Relaxed surfaces of Bi3O3S (P-31m)

Miller indices refer to the conventional cell with roughly a = 6.9 Å, c = 6.8 Å. A slab's termination, or an adsorbate's site, needn't be the most stable one. Unless it was free, the lattice is the bulk crystal's, which may come from another functional.

A (0001) slab (12 Bi, 12 O and 4 S atoms), relaxed in r2SCAN with the first 11 atoms held:
28
Lattice="6.8349 0 0 -3.4175 5.9192 0 0 0 26.0522" pbc="T T F"
O 4.507 0 11.39
O 1.164 2.016 11.39
O -2.254 3.903 11.39
Bi 2.238 0 12.094
Bi -1.119 1.938 12.094
Bi 2.298 3.981 12.094
S 3.417 1.973 13.958
S 0 3.946 13.958
Bi 4.597 0 15.822
Bi 1.119 1.938 15.822
Bi -2.298 3.981 15.822
S 3.417 1.973 7.388
S 0 3.946 7.388
Bi 4.378 0 8.962
Bi 1.228 2.128 8.962
Bi -2.189 3.791 8.962
O 2.429 0 9.906
O -1.214 2.103 9.906
O 2.203 3.816 9.906
O 2.041 0 16.685
O -1.02 1.767 16.685
O 2.397 4.152 16.685
O 4.332 0 18.295
O 1.252 2.168 18.295
O -2.166 3.751 18.295
Bi 1.906 0 18.814
Bi -0.953 1.651 18.814
Bi 2.465 4.269 18.814

A (10-11) slab (18 Bi, 18 O and 6 S atoms), relaxed in r2SCAN with the first 18 atoms held:
42
Lattice="6.8349 0 0 3.4175 8.9612 0 0 0 28.241" pbc="T T F"
Bi 7.954 5.205 11.674
O 4.581 8.227 11.716
O 5.671 5.785 12.081
Bi 9.133 8.807 12.123
Bi 4.597 3.925 13.13
O 7.999 6.98 13.133
S 3.417 1.222 13.38
O 2.328 4.454 13.595
Bi 5.716 7.458 13.656
Bi 1.119 2.644 14.585
O 4.507 5.649 14.646
S 3.417 8.88 14.861
O 5.671 3.122 15.108
Bi 9.073 6.178 15.111
Bi 4.537 1.295 16.118
O 7.999 4.317 16.16
O 2.254 1.876 16.525
Bi 5.716 4.897 16.567
Bi 1.204 0.398 7.373
O 9.566 8.763 7.79
O 1.214 1.982 8.678
Bi 7.96 7.831 8.848
S 6.743 5.114 9.025
O 5.521 8.337 8.97
Bi 5.951 2.676 9.576
Bi 4.596 6.481 10.215
O 4.273 0.454 10.273
S 3.459 3.833 10.48
Bi 2.207 1.255 10.644
O 9.046 7.075 10.587
Bi 4.628 8.847 17.597
O 4.623 3.028 17.654
S 3.375 6.27 17.761
O 5.979 0.687 17.968
Bi 2.239 3.622 18.026
Bi 7.719 7.427 18.665
S 6.927 4.989 19.216
O 1.314 1.765 19.271
Bi 5.71 2.272 19.393
O 5.621 8.121 19.563
O 4.104 1.339 20.451
Bi 2.214 0.743 20.867
